Relaxed structures from a DFT study of a vacancy of Al in Al2O3 (R-3c)

They can include metastable forms and reference structures, such as a clean host or a free molecule. Learned potentials proposed many of the starting structures, and made any amorphous part.

A periodic cell (Al75O114, net moment 3 μB), relaxed in HSE06:
189
Lattice="4.7596 10.9917 -4.3321 7.1393 -9.6178 -4.3321 -11.8989 -1.374 -4.3321" pbc="T T T"
O -1.545 0.314 -11.896
Al 0.082 -0.005 -11.035
Al 2.403 1.386 -10.591
Al 0.036 -2.752 -10.547
Al -2.394 1.406 -10.547
O -3.098 -2.851 -9.788
O -0.742 -1.258 -9.788
O -3.3 -0.014 -9.788
O 6.213 -0.006 -9.756
O -3.111 -5.399 -9.739
O -0.923 -4.129 -9.721
O 1.666 -2.856 -9.736
O 4.037 -1.265 -9.744
O 1.472 0.004 -9.739
O -0.722 1.264 -9.721
O 4.038 1.265 -9.745
O -3.119 2.87 -9.736
O 1.655 2.858 -9.747
O -0.927 4.117 -9.749
O -3.108 5.385 -9.745
Al 7.23 -1.38 -8.983
Al -4.762 -5.516 -8.891
Al 0.003 -5.505 -8.897
Al -2.38 -1.374 -8.907
Al 2.398 -1.367 -8.891
Al -4.775 2.759 -8.891
Al 0.006 2.754 -8.897
Al 4.763 2.757 -8.908
Al -2.372 6.873 -8.906
Al -4.759 -8.264 -8.439
Al -2.367 -4.129 -8.404
Al 2.385 -4.123 -8.414
Al -4.772 -0.008 -8.404
Al 0 0.014 -8.404
Al 4.777 0.01 -8.439
Al -2.381 4.127 -8.414
Al 2.38 4.125 -8.427
Al -4.76 8.239 -8.432
O -3.82 -9.618 -7.576
O -6.398 -8.393 -7.574
O -1.647 -8.355 -7.581
O -4.035 -6.768 -7.583
O 0.725 -6.753 -7.586
O -6.218 -5.508 -7.58
O -1.457 -5.502 -7.576
O 3.302 -5.492 -7.581
O -4.029 -4.235 -7.593
O 0.732 -4.232 -7.582
O 5.488 -4.228 -7.579
O -6.41 -2.64 -7.582
O -1.648 -2.632 -7.596
O 3.119 -2.631 -7.58
O 7.868 -2.636 -7.575
O -3.834 -1.379 -7.596
O 0.922 -1.373 -7.593
O 5.708 -1.345 -7.574
O -6.415 -0.11 -7.576
O -1.657 -0.112 -7.596
O 3.12 -0.111 -7.583
O 7.64 -0.122 -7.564
O -4.032 1.485 -7.593
O 0.733 1.488 -7.576
O 5.48 1.5 -7.576
O -1.461 2.749 -7.582
O 8.062 2.748 -7.575
O -6.223 2.757 -7.583
O 3.3 2.751 -7.581
O -4.041 4.016 -7.58
O 0.726 4.004 -7.586
O 5.491 4.015 -7.578
O -6.449 5.615 -7.574
O -1.655 5.605 -7.581
O 3.113 5.597 -7.588
O 0.913 6.835 -7.626
O -3.842 6.867 -7.579
O -6.41 8.131 -7.575
O -1.65 8.124 -7.585
O -4.027 9.725 -7.578
Al -7.146 -6.862 -6.727
Al -2.382 -6.872 -6.738
Al 2.377 -6.873 -6.745
Al -4.761 -2.751 -6.732
Al 4.756 -2.758 -6.727
Al 9.474 -2.817 -6.703
Al 0.004 -2.748 -6.732
Al -7.14 1.376 -6.738
Al -2.382 1.377 -6.732
Al 2.382 1.373 -6.738
Al 7.103 1.447 -6.703
Al -4.749 5.498 -6.727
Al 0.004 5.494 -6.745
Al 4.76 5.506 -6.746
Al -2.37 9.612 -6.746
Al 2.376 -9.617 -6.282
Al -4.757 -5.499 -6.25
Al 0.001 -5.495 -6.253
Al 4.756 -5.501 -6.256
Al -7.139 -1.375 -6.253
Al -2.38 -1.374 -6.252
Al 2.381 -1.371 -6.25
Al -9.52 2.721 -6.259
Al -4.763 2.747 -6.25
Al -0.001 2.747 -6.253
Al 4.737 2.762 -6.259
Al -2.373 6.869 -6.256
Al 2.381 6.866 -6.282
Al 7.137 6.875 -6.256
Al 7.118 -1.403 -6.214
O 3.973 -9.667 -5.505
O 1.626 8.274 -5.505
O 1.64 -8.122 -5.424
O 6.408 -8.126 -5.424
O -0.922 -6.87 -5.416
O 3.831 -6.865 -5.416
O -3.104 -5.612 -5.426
O 1.65 -5.603 -5.415
O 6.406 -5.612 -5.412
O -5.49 -4.014 -5.427
O -0.727 -4.01 -5.425
O 4.03 -4.011 -5.413
O -3.303 -2.751 -5.434
O 6.213 -2.763 -5.404
O -8.057 -2.75 -5.415
O 1.461 -2.748 -5.426
O -10.233 -1.482 -5.424
O -5.488 -1.487 -5.425
O -0.726 -1.486 -5.434
O 4.037 -1.488 -5.417
O -7.868 0.112 -5.416
O -3.11 0.114 -5.434
O 1.652 0.117 -5.426
O 6.406 0.116 -5.389
O -10.442 1.366 -5.413
O -5.687 1.372 -5.426
O -0.923 1.374 -5.425
O 3.837 1.377 -5.415
O -7.871 2.634 -5.415
O -3.11 2.639 -5.426
O 1.651 2.636 -5.416
O 6.4 2.646 -5.407
O -5.49 4.24 -5.417
O -0.732 4.23 -5.415
O 4.025 4.238 -5.413
O -3.301 5.495 -5.413
O 1.454 5.48 -5.424
O 6.216 5.502 -5.412
O -0.73 6.75 -5.416
O 4.038 6.757 -5.424
O 6.418 8.358 -5.416
Al 4.71 -8.32 -4.651
Al 4.719 8.325 -4.651
Al -2.377 -4.112 -4.572
Al 2.373 -4.117 -4.574
Al -9.512 -0.008 -4.576
Al -4.752 -0.008 -4.572
Al -0.01 -0.003 -4.572
Al 4.751 0.002 -4.564
Al -2.38 4.113 -4.574
Al 2.37 4.12 -4.576
Al 2.384 -6.869 -4.1
Al 4.756 -2.752 -4.082
Al -4.74 -2.74 -4.079
Al -0.017 -2.736 -4.079
Al -7.136 1.371 -4.094
Al -2.382 1.353 -4.079
Al 2.377 1.372 -4.094
Al -0.003 5.498 -4.1
Al 4.743 5.505 -4.107
O 0.928 -4.117 -3.253
O -1.653 -2.87 -3.262
O -4.038 -1.256 -3.262
O 0.763 -1.254 -3.294
O -6.228 0.001 -3.256
O -1.448 0.003 -3.262
O 3.308 0 -3.254
O -4.055 1.288 -3.294
O 0.735 1.271 -3.256
O -1.658 2.862 -3.253
O 3.114 -5.387 -3.246
O 3.112 -2.862 -3.249
O 3.107 2.856 -3.249
O 0.917 4.121 -3.246
O 3.101 5.369 -3.244
O 3.425 8.051 -3.232
Al 2.379 -1.37 -2.413
Al -0.009 2.742 -2.414
Al -2.38 -1.374 -2.208
Al 0.002 0.003 -1.95
O -0.839 -1.356 -1.173

A periodic cell (Al75O114, charge +2, net moment 3 μB), relaxed in HSE06:
189
Lattice="4.7596 10.9917 -4.3321 7.1393 -9.6178 -4.3321 -11.8989 -1.374 -4.3321" pbc="T T T"
Al -0.004 -0.001 -11.082
Al 0.008 -2.733 -10.596
Al -2.372 1.37 -10.581
Al 2.385 1.375 -10.598
O -3.132 -5.415 -9.767
O -3.13 -2.911 -9.797
O 1.656 -2.866 -9.754
O 4.042 -1.263 -9.753
O 1.474 -0.012 -9.765
O 6.223 0.007 -9.757
O -0.921 -4.107 -9.718
O -0.746 -1.261 -9.709
O -3.252 0 -9.716
O -0.734 1.234 -9.693
O 4.031 1.267 -9.747
O -3.096 2.861 -9.742
O 1.655 2.859 -9.746
O -0.913 4.123 -9.744
O -3.095 5.39 -9.748
Al -4.8 -5.508 -8.912
Al 0.018 -5.511 -8.89
Al -2.449 -1.456 -8.919
Al 2.414 -1.393 -8.918
Al 7.136 -1.371 -8.917
Al -4.74 2.742 -8.901
Al 0.008 2.75 -8.9
Al 4.757 2.757 -8.895
Al -2.387 6.872 -8.9
Al -2.452 -4.262 -8.489
Al 0.113 -0.001 -8.454
Al -4.756 -8.246 -8.418
Al 2.383 -4.124 -8.424
Al -4.738 -0.006 -8.422
Al 4.766 0.011 -8.419
Al 9.518 0.009 -8.431
Al -2.372 4.119 -8.423
Al 2.382 4.114 -8.418
Al -4.761 8.239 -8.432
O -1.551 -2.79 -7.823
O -3.82 -1.394 -7.691
O -3.843 -9.622 -7.58
O -6.399 -8.365 -7.569
O -1.659 -8.359 -7.579
O -4.031 -6.753 -7.58
O 0.72 -6.75 -7.572
O -6.222 -5.489 -7.579
O -1.463 -5.512 -7.577
O 3.298 -5.494 -7.575
O -4.036 -4.232 -7.595
O 0.73 -4.23 -7.572
O 5.487 -4.23 -7.578
O -6.409 -2.629 -7.59
O 3.113 -2.644 -7.575
O 7.857 -2.637 -7.609
O 0.98 -1.394 -7.625
O 5.681 -1.373 -7.592
O 10.444 -1.369 -7.588
O -6.402 -0.115 -7.584
O 3.119 -0.106 -7.583
O 7.873 -0.109 -7.591
O -3.976 1.464 -7.565
O 0.759 1.5 -7.585
O 5.492 1.493 -7.581
O 10.254 1.484 -7.582
O -6.199 2.732 -7.574
O -1.447 2.731 -7.578
O 8.071 2.742 -7.571
O 3.313 2.76 -7.577
O -4.021 4.001 -7.573
O 0.731 4.02 -7.576
O 5.496 4.009 -7.562
O -6.416 5.608 -7.574
O -1.648 5.613 -7.589
O 3.124 5.62 -7.58
O -3.842 6.866 -7.588
O 0.933 6.878 -7.557
O -6.417 8.131 -7.585
O -1.666 8.136 -7.583
O -4.037 9.727 -7.593
O -1.362 -0.232 -7.25
Al -4.722 -2.664 -6.815
Al 0.015 -2.716 -6.786
Al 9.493 -2.737 -6.786
Al -7.128 -6.874 -6.737
Al -2.382 -6.882 -6.729
Al 2.362 -6.85 -6.715
Al 4.759 -2.744 -6.744
Al -7.136 1.362 -6.738
Al -2.337 1.394 -6.687
Al 2.398 1.388 -6.741
Al 7.142 1.369 -6.741
Al -4.759 5.491 -6.74
Al -0.005 5.504 -6.735
Al 4.764 5.464 -6.702
Al -2.393 9.621 -6.731
Al -4.749 -5.494 -6.266
Al -0.009 -5.473 -6.261
Al -7.139 -1.379 -6.265
Al 2.39 -1.352 -6.267
Al 7.117 -1.376 -6.279
Al -9.517 2.732 -6.263
Al -4.773 2.743 -6.26
Al 0.023 2.782 -6.256
Al -2.381 6.865 -6.257
Al 2.374 -9.591 -6.226
Al 4.75 -5.489 -6.243
Al 4.778 2.742 -6.247
Al 2.368 6.86 -6.229
Al 7.156 6.858 -6.241
O -0.971 -1.032 -6.075
O 4.038 -9.724 -5.426
O 1.643 -8.113 -5.395
O 6.4 -8.136 -5.429
O 3.827 -6.857 -5.396
O -0.92 -6.844 -5.403
O -3.1 -5.608 -5.407
O 1.633 -5.579 -5.408
O 6.4 -5.614 -5.406
O -5.442 -3.997 -5.418
O 4.018 -4 -5.416
O -0.759 -3.881 -5.438
O -3.419 -2.923 -5.412
O -8.062 -2.755 -5.426
O 1.363 -2.68 -5.403
O 6.204 -2.75 -5.423
O -10.258 -1.498 -5.442
O -5.478 -1.48 -5.426
O 4.024 -1.481 -5.416
O -7.87 0.109 -5.417
O 1.635 0.126 -5.432
O 6.407 0.118 -5.446
O -3.204 0.32 -5.358
O -10.447 1.366 -5.415
O -5.693 1.377 -5.403
O 3.839 1.378 -5.414
O -0.935 1.473 -5.376
O -7.871 2.642 -5.411
O -3.135 2.621 -5.394
O 1.661 2.644 -5.411
O 6.435 2.631 -5.406
O -5.49 4.232 -5.412
O -0.737 4.247 -5.415
O 4.04 4.233 -5.401
O -3.303 5.491 -5.416
O 1.46 5.49 -5.409
O 6.225 5.494 -5.395
O -0.73 6.762 -5.426
O 4.029 6.764 -5.426
O 1.656 8.364 -5.434
O 6.398 8.357 -5.439
O 3.836 9.618 -5.444
Al 4.76 -8.237 -4.565
Al 2.395 -4.125 -4.571
Al -9.523 -0.011 -4.582
Al 4.769 0.006 -4.582
Al -0.016 0.104 -4.614
Al -2.376 4.145 -4.553
Al 2.384 4.122 -4.567
Al 4.755 8.245 -4.578
Al -2.357 -4.165 -4.527
Al -4.847 -0.006 -4.524
Al 2.383 -6.871 -4.068
Al -4.797 -2.744 -4.054
Al 4.755 -2.736 -4.093
Al -7.163 1.385 -4.086
Al 2.388 1.381 -4.092
Al -0.004 5.493 -4.094
Al 4.773 5.489 -4.074
Al 0.056 -2.852 -3.98
Al -2.394 1.429 -3.995
O 3.085 -2.857 -3.268
O -1.646 -2.82 -3.32
O -4.022 -1.253 -3.291
O 0.669 -1.263 -3.333
O -1.472 -0.008 -3.315
O 3.294 0 -3.257
O 0.721 1.264 -3.255
O 0.924 4.12 -3.25
O 3.118 -5.382 -3.241
O 0.942 -4.173 -3.229
O -6.233 0.007 -3.238
O -4.052 1.276 -3.201
O -1.655 2.886 -3.221
O 3.112 2.863 -3.245
O 3.118 5.393 -3.239
Al -2.385 -1.366 -2.421
Al 2.372 -1.368 -2.424
Al 0.005 2.758 -2.396
Al -0.01 0.008 -1.94

A periodic cell (Al75O114, charge -2, net moment 1 μB), relaxed in HSE06:
189
Lattice="4.7596 10.9917 -4.3321 7.1393 -9.6178 -4.3321 -11.8989 -1.374 -4.3321" pbc="T T T"
Al -0.01 0.013 -11.052
Al 0.001 -2.748 -10.584
Al -2.501 1.274 -10.595
Al 2.391 1.358 -10.614
O -3.109 -5.385 -9.753
O -3.109 -2.851 -9.773
O 4.021 1.27 -9.783
O -3.118 2.853 -9.769
O 1.647 2.854 -9.761
O -0.921 -4.125 -9.746
O 1.654 -2.866 -9.739
O -0.709 -1.276 -9.731
O 4.026 -1.266 -9.73
O 1.461 -0.001 -9.745
O -0.738 1.255 -9.749
O -0.924 4.115 -9.748
O -3.107 5.384 -9.74
O -3.215 -0.011 -9.632
O 6.216 0.005 -9.636
Al -4.767 -5.479 -8.921
Al 0.002 -5.495 -8.902
Al -2.377 -1.375 -8.883
Al 2.379 -1.378 -8.905
Al 7.158 -1.418 -8.913
Al -4.764 2.746 -8.884
Al -0.008 2.727 -8.926
Al 4.708 2.752 -8.915
Al -2.377 6.876 -8.9
Al 7.139 1.372 -8.664
Al -4.763 -0.006 -8.631
Al -4.752 -8.237 -8.424
Al -2.386 -4.117 -8.432
Al 2.384 -4.13 -8.41
Al 0.001 -0.003 -8.423
Al 4.735 -0.041 -8.421
Al 9.567 -0.003 -8.42
Al -2.382 4.117 -8.427
Al 2.368 4.121 -8.426
Al -4.747 8.262 -8.404
O 7.868 -0.11 -7.706
O 5.491 1.495 -7.707
O 8.066 2.743 -7.698
O -3.838 -9.618 -7.587
O -6.406 -8.351 -7.603
O -1.666 -8.341 -7.6
O -4.033 -6.753 -7.587
O 0.732 -6.761 -7.552
O -6.222 -5.508 -7.579
O -1.46 -5.493 -7.582
O 3.295 -5.505 -7.566
O -4.04 -4.237 -7.595
O 0.728 -4.233 -7.573
O 5.488 -4.239 -7.582
O -1.64 -2.65 -7.584
O 3.112 -2.645 -7.569
O 7.869 -2.643 -7.602
O -3.822 -1.38 -7.572
O 0.929 -1.38 -7.575
O 5.673 -1.387 -7.558
O 10.451 -1.381 -7.578
O -6.422 -0.124 -7.576
O 3.1 -0.116 -7.579
O -4.036 1.504 -7.57
O 0.737 1.487 -7.585
O 10.262 1.483 -7.562
O -1.468 2.736 -7.575
O 3.295 2.752 -7.603
O -4.021 4.018 -7.568
O 0.718 4.004 -7.588
O 5.48 4.027 -7.553
O -6.406 5.613 -7.572
O -1.655 5.606 -7.581
O 3.105 5.606 -7.584
O -3.835 6.873 -7.573
O 0.918 6.852 -7.595
O -6.406 8.137 -7.571
O -1.635 8.143 -7.558
O -4.017 9.74 -7.583
O -6.445 -2.671 -7.539
O -1.605 -0.132 -7.535
O -6.229 2.786 -7.529
Al -4.765 -2.728 -6.762
Al -2.408 1.334 -6.781
Al -7.121 1.356 -6.758
Al -7.134 -6.897 -6.734
Al -2.387 -6.872 -6.745
Al -0.006 -2.745 -6.73
Al 4.778 -2.743 -6.715
Al 9.494 -2.738 -6.739
Al 2.403 1.39 -6.743
Al -4.754 5.494 -6.727
Al -0.004 5.494 -6.744
Al 4.748 5.481 -6.712
Al -2.249 9.722 -6.734
Al 2.349 -6.894 -6.65
Al -4.767 -5.492 -6.266
Al -0.008 -5.49 -6.259
Al 4.758 -5.493 -6.267
Al -7.132 -1.365 -6.262
Al 2.383 -1.379 -6.256
Al 7.118 -1.222 -6.269
Al -4.77 2.727 -6.259
Al 0.004 2.742 -6.274
Al 4.903 2.689 -6.265
Al -9.507 2.752 -6.267
Al -2.384 6.898 -6.258
Al 2.385 6.881 -6.277
Al -2.404 -1.375 -6.25
Al 7.138 6.872 -6.244
O 3.846 -6.86 -5.454
O -3.296 -2.789 -5.454
O -7.902 0.124 -5.461
O 1.651 8.344 -5.45
O 6.423 -8.127 -5.423
O -0.933 -6.859 -5.422
O -3.115 -5.615 -5.42
O 1.641 -5.594 -5.396
O 6.414 -5.603 -5.426
O -5.492 -4.026 -5.409
O -0.73 -4.015 -5.411
O 4.027 -4.017 -5.407
O -8.069 -2.743 -5.403
O 1.45 -2.747 -5.407
O 6.214 -2.744 -5.419
O -10.257 -1.486 -5.416
O -5.495 -1.513 -5.436
O -0.733 -1.495 -5.401
O 4.01 -1.5 -5.399
O -3.097 0.126 -5.415
O 1.656 0.109 -5.418
O -10.441 1.379 -5.424
O -5.672 1.375 -5.405
O -0.893 1.366 -5.418
O 3.847 1.368 -5.442
O -7.869 2.644 -5.408
O -3.115 2.635 -5.383
O 1.654 2.636 -5.423
O -5.479 4.234 -5.398
O -0.73 4.225 -5.42
O 4.04 4.232 -5.416
O -3.297 5.5 -5.408
O 1.459 5.491 -5.428
O 6.22 5.519 -5.391
O -0.733 6.742 -5.42
O 4.028 6.761 -5.41
O 6.413 8.36 -5.408
O 3.839 9.616 -5.401
O 4.023 -9.716 -5.323
O 1.662 -8.116 -5.309
O 6.358 0.039 -5.308
O 6.377 2.716 -5.305
Al 4.791 -8.203 -4.574
Al -2.386 -4.122 -4.576
Al 2.376 -4.106 -4.561
Al -9.513 -0.001 -4.58
Al 0.025 -0.02 -4.572
Al 4.761 -0.008 -4.555
Al -2.378 4.132 -4.561
Al 2.4 4.121 -4.591
Al 4.768 8.244 -4.569
Al -4.802 -0.062 -4.483
Al -2.277 1.366 -4.158
Al -4.751 -2.754 -4.113
Al -0.023 -2.754 -4.073
Al 4.762 -2.75 -4.085
Al -7.144 1.374 -4.112
Al 2.391 1.376 -4.101
Al 0.008 5.488 -4.093
Al 4.76 5.493 -4.083
Al 2.355 -6.833 -4.047
O -3.993 -1.299 -3.38
O -6.275 0.018 -3.37
O -3.99 1.4 -3.399
O 3.284 -0.006 -3.256
O 0.732 1.256 -3.256
O -1.626 2.86 -3.266
O 3.111 2.868 -3.263
O 0.929 4.119 -3.257
O 3.11 -5.375 -3.24
O 0.915 -4.123 -3.237
O -1.664 -2.856 -3.247
O 3.1 -2.863 -3.24
O 0.722 -1.265 -3.244
O -1.475 0.008 -3.223
O 3.103 5.392 -3.248
Al 2.38 -1.37 -2.394
Al -2.518 -1.332 -2.4
Al 0.013 2.748 -2.409
Al -0.017 -0.015 -1.922

A periodic cell (Al75O114, charge -1, net moment 2 μB), relaxed in HSE06:
189
Lattice="4.7596 10.9917 -4.3321 7.1393 -9.6178 -4.3321 -11.8989 -1.374 -4.3321" pbc="T T T"
Al -0.01 -0.008 -11.072
Al -0.019 -2.741 -10.578
Al -2.38 1.355 -10.575
Al 2.376 1.372 -10.594
O -3.116 -5.398 -9.754
O -0.913 -4.16 -9.795
O -3.106 -2.875 -9.768
O -0.72 -1.258 -9.769
O -3.317 0.004 -9.768
O 1.47 0.001 -9.756
O 6.216 0.004 -9.754
O -0.701 1.288 -9.803
O 1.655 2.861 -9.752
O 1.647 -2.863 -9.75
O 4.027 -1.258 -9.744
O 4.028 1.266 -9.748
O -3.105 2.863 -9.749
O -0.918 4.13 -9.748
O -3.1 5.388 -9.746
Al -4.762 -5.49 -8.908
Al 0 -5.502 -8.918
Al 2.372 -1.375 -8.907
Al 7.135 -1.369 -8.9
Al -4.754 2.743 -8.893
Al -0.009 2.741 -8.907
Al 4.761 2.75 -8.905
Al -2.384 6.862 -8.893
Al -2.381 -1.374 -8.705
Al -2.383 -4.128 -8.451
Al -0.001 0.003 -8.451
Al -4.76 -8.246 -8.42
Al 2.374 -4.122 -8.422
Al -4.761 0.006 -8.447
Al 4.758 0.004 -8.42
Al 9.517 0.001 -8.425
Al -2.372 4.097 -8.404
Al 2.373 4.101 -8.427
Al -4.759 8.245 -8.419
O -1.625 -2.722 -7.678
O -3.931 -1.371 -7.703
O -1.593 -0.054 -7.695
O -3.829 -9.622 -7.592
O -6.413 -8.351 -7.589
O -1.644 -8.36 -7.584
O -4.03 -6.76 -7.581
O 0.73 -6.758 -7.58
O -6.221 -5.494 -7.579
O -1.457 -5.512 -7.592
O 3.298 -5.482 -7.565
O -4.039 -4.237 -7.588
O 0.726 -4.239 -7.583
O 5.486 -4.229 -7.578
O -6.421 -2.635 -7.585
O 3.104 -2.635 -7.578
O 7.864 -2.638 -7.591
O 0.926 -1.378 -7.589
O 5.677 -1.375 -7.592
O 10.443 -1.376 -7.6
O -6.426 -0.106 -7.592
O 3.107 -0.107 -7.579
O 7.864 -0.113 -7.599
O -4.037 1.491 -7.583
O 0.746 1.493 -7.598
O 5.487 1.495 -7.591
O 10.247 1.488 -7.6
O -1.455 2.732 -7.576
O 3.305 2.75 -7.581
O -6.218 2.753 -7.581
O 8.059 2.751 -7.59
O -4.031 4.018 -7.586
O 0.729 4.014 -7.583
O 5.487 4.016 -7.58
O -6.409 5.609 -7.591
O -1.653 5.609 -7.58
O 3.111 5.597 -7.574
O -3.839 6.869 -7.578
O 0.923 6.865 -7.556
O -6.408 8.132 -7.593
O -1.666 8.13 -7.572
O -4.026 9.728 -7.582
Al -4.715 -2.661 -6.815
Al -0.096 -2.747 -6.816
Al -7.132 -6.876 -6.731
Al -2.373 -6.875 -6.746
Al 2.377 -6.862 -6.733
Al 4.757 -2.738 -6.739
Al 9.514 -2.737 -6.74
Al -2.38 1.194 -6.727
Al -7.13 1.378 -6.739
Al 2.372 1.382 -6.74
Al 7.149 1.372 -6.738
Al -4.768 5.491 -6.735
Al -0.005 5.487 -6.731
Al 4.763 5.486 -6.722
Al -2.383 9.629 -6.731
Al 2.377 -9.603 -6.272
Al -4.75 -5.488 -6.271
Al -0.002 -5.489 -6.27
Al 4.755 -5.494 -6.259
Al -7.127 -1.373 -6.263
Al 2.364 -1.366 -6.271
Al -9.519 2.748 -6.261
Al -4.723 2.736 -6.251
Al -0.028 2.739 -6.273
Al 4.762 2.746 -6.26
Al 7.154 -1.362 -6.246
Al -2.387 6.871 -6.246
Al 2.365 6.87 -6.238
Al 7.148 6.866 -6.246
O 6.367 0.121 -5.47
O 4.033 -9.728 -5.425
O 1.645 -8.123 -5.408
O 6.412 -8.131 -5.416
O -0.92 -6.867 -5.414
O 3.834 -6.859 -5.405
O -3.102 -5.617 -5.412
O 1.646 -5.597 -5.41
O 6.407 -5.604 -5.413
O -5.453 -4.006 -5.407
O -0.731 -4.007 -5.41
O 4.023 -4.005 -5.412
O -3.419 -2.931 -5.396
O -8.052 -2.753 -5.414
O 1.432 -2.721 -5.408
O 6.209 -2.743 -5.418
O -10.24 -1.486 -5.41
O -5.481 -1.492 -5.418
O -0.514 -1.489 -5.395
O 4.017 -1.485 -5.418
O -7.867 0.107 -5.417
O 1.654 0.122 -5.407
O -3.13 0.219 -5.358
O -10.442 1.375 -5.415
O -5.691 1.379 -5.415
O -0.905 1.381 -5.407
O 3.831 1.38 -5.417
O -7.871 2.629 -5.419
O 1.645 2.641 -5.418
O 6.401 2.648 -5.42
O -3.108 2.688 -5.398
O -5.483 4.231 -5.417
O -0.727 4.242 -5.414
O 4.029 4.234 -5.417
O -3.305 5.508 -5.408
O 1.456 5.494 -5.41
O 6.217 5.496 -5.412
O -0.733 6.762 -5.416
O 4.028 6.762 -5.427
O 1.651 8.359 -5.422
O 6.417 8.352 -5.413
O 3.837 9.611 -5.423
Al 4.756 -8.241 -4.569
Al 2.384 -4.126 -4.562
Al -9.514 0.003 -4.573
Al -4.72 0 -4.615
Al 4.759 0.001 -4.581
Al -2.381 4.128 -4.571
Al 2.375 4.121 -4.573
Al 4.762 8.243 -4.565
Al -2.337 -4.183 -4.535
Al 0.017 0.079 -4.529
Al 2.38 -6.87 -4.088
Al 0.022 -2.77 -4.051
Al 4.76 -2.743 -4.091
Al -7.125 1.367 -4.096
Al -2.416 1.382 -4.117
Al 2.396 1.383 -4.093
Al -0.003 5.497 -4.089
Al 4.759 5.494 -4.082
Al -4.795 -2.739 -4.049
O -1.659 -2.85 -3.286
O -4.025 -1.271 -3.256
O -6.215 -0.006 -3.251
O -1.437 0 -3.255
O 3.11 2.864 -3.25
O 3.1 5.383 -3.261
O 3.108 -5.382 -3.243
O 0.926 -4.131 -3.239
O 3.104 -2.861 -3.25
O 0.739 -1.262 -3.221
O 3.3 0.001 -3.249
O -4.044 1.276 -3.209
O 0.746 1.273 -3.235
O -1.654 2.862 -3.242
O 0.918 4.12 -3.249
Al -2.379 -1.36 -2.419
Al 2.39 -1.371 -2.399
Al -0.008 2.753 -2.402
Al 0.004 -0.005 -1.909
